Relaxed structures: Pnma NiSi(001) on Pca21 ZrO2(100)

3 cells of NiSi(001) on 2 of ZrO2(100), with [100] along [001]; the film is strained by +1.4% and −0.5% in the plane and −0.8% along its normal. The learned potential PET-MAD placed the film on the substrate, for up to three pairs of terminations. DFT then relaxed up to 6 Å on each side of the interface, with the rest of the substrate held and the rest of the film rigid, and the same atoms of each slab alone.

The strained slab of Pnma NiSi(001) alone (30 Ni and 30 Si atoms), relaxed in r2SCAN+rVV10:
60
Lattice="0 5.0854 0 -10.1283 0 0 0 0 25.6" pbc="T T F"
Si -3.104 3.067 6.513
Si -9.912 3.515 6.992
Si -6.427 3.505 7.009
Ni -4.893 1.9 7.156
Ni -1.311 1.902 7.154
Ni -8.177 1.936 7.251
Ni -4.51 4.385 7.712
Ni -1.698 4.385 7.713
Ni -8.171 4.42 7.908
Si -6.458 0.799 8.247
Si -9.885 0.796 8.252
Si -3.103 1.003 8.283
Si -4.762 2.727 9.289
Si -1.447 2.726 9.289
Si -8.17 2.7 9.377
Ni -9.9 4.268 9.847
Ni -6.438 4.269 9.844
Ni -3.106 4.314 9.877
Ni -9.88 1.726 10.526
Ni -6.458 1.727 10.524
Ni -3.105 1.742 10.535
Si -8.168 0.135 11.072
Si -4.785 0.143 11.107
Si -1.426 0.143 11.107
Si -9.857 3.407 12.051
Si -6.481 3.407 12.051
Si -3.105 3.407 12.051
Ni -8.169 1.817 12.616
Ni -4.793 1.817 12.616
Ni -1.417 1.817 12.616
Ni -8.169 4.359 13.299
Ni -4.793 4.359 13.299
Ni -1.417 4.359 13.299
Si -9.857 0.865 13.864
Si -6.481 0.865 13.864
Si -3.105 0.865 13.864
Si -8.169 2.68 14.803
Si -4.793 2.68 14.803
Si -1.417 2.68 14.803
Ni -9.857 4.266 15.372
Ni -6.481 4.266 15.372
Ni -3.105 4.266 15.372
Ni -9.858 1.747 16.039
Ni -6.481 1.747 16.039
Ni -3.105 1.747 16.039
Si -8.169 0.174 16.55
Si -4.793 0.174 16.55
Si -1.417 0.174 16.55
Si -9.858 3.42 17.613
Si -6.482 3.42 17.613
Si -3.106 3.42 17.613
Ni -8.169 1.879 18.054
Ni -4.793 1.879 18.054
Ni -1.417 1.879 18.054
Ni -8.17 4.467 18.709
Ni -4.794 4.467 18.709
Ni -1.418 4.467 18.709
Si -9.857 0.85 19.061
Si -6.48 0.85 19.061
Si -3.104 0.85 19.061
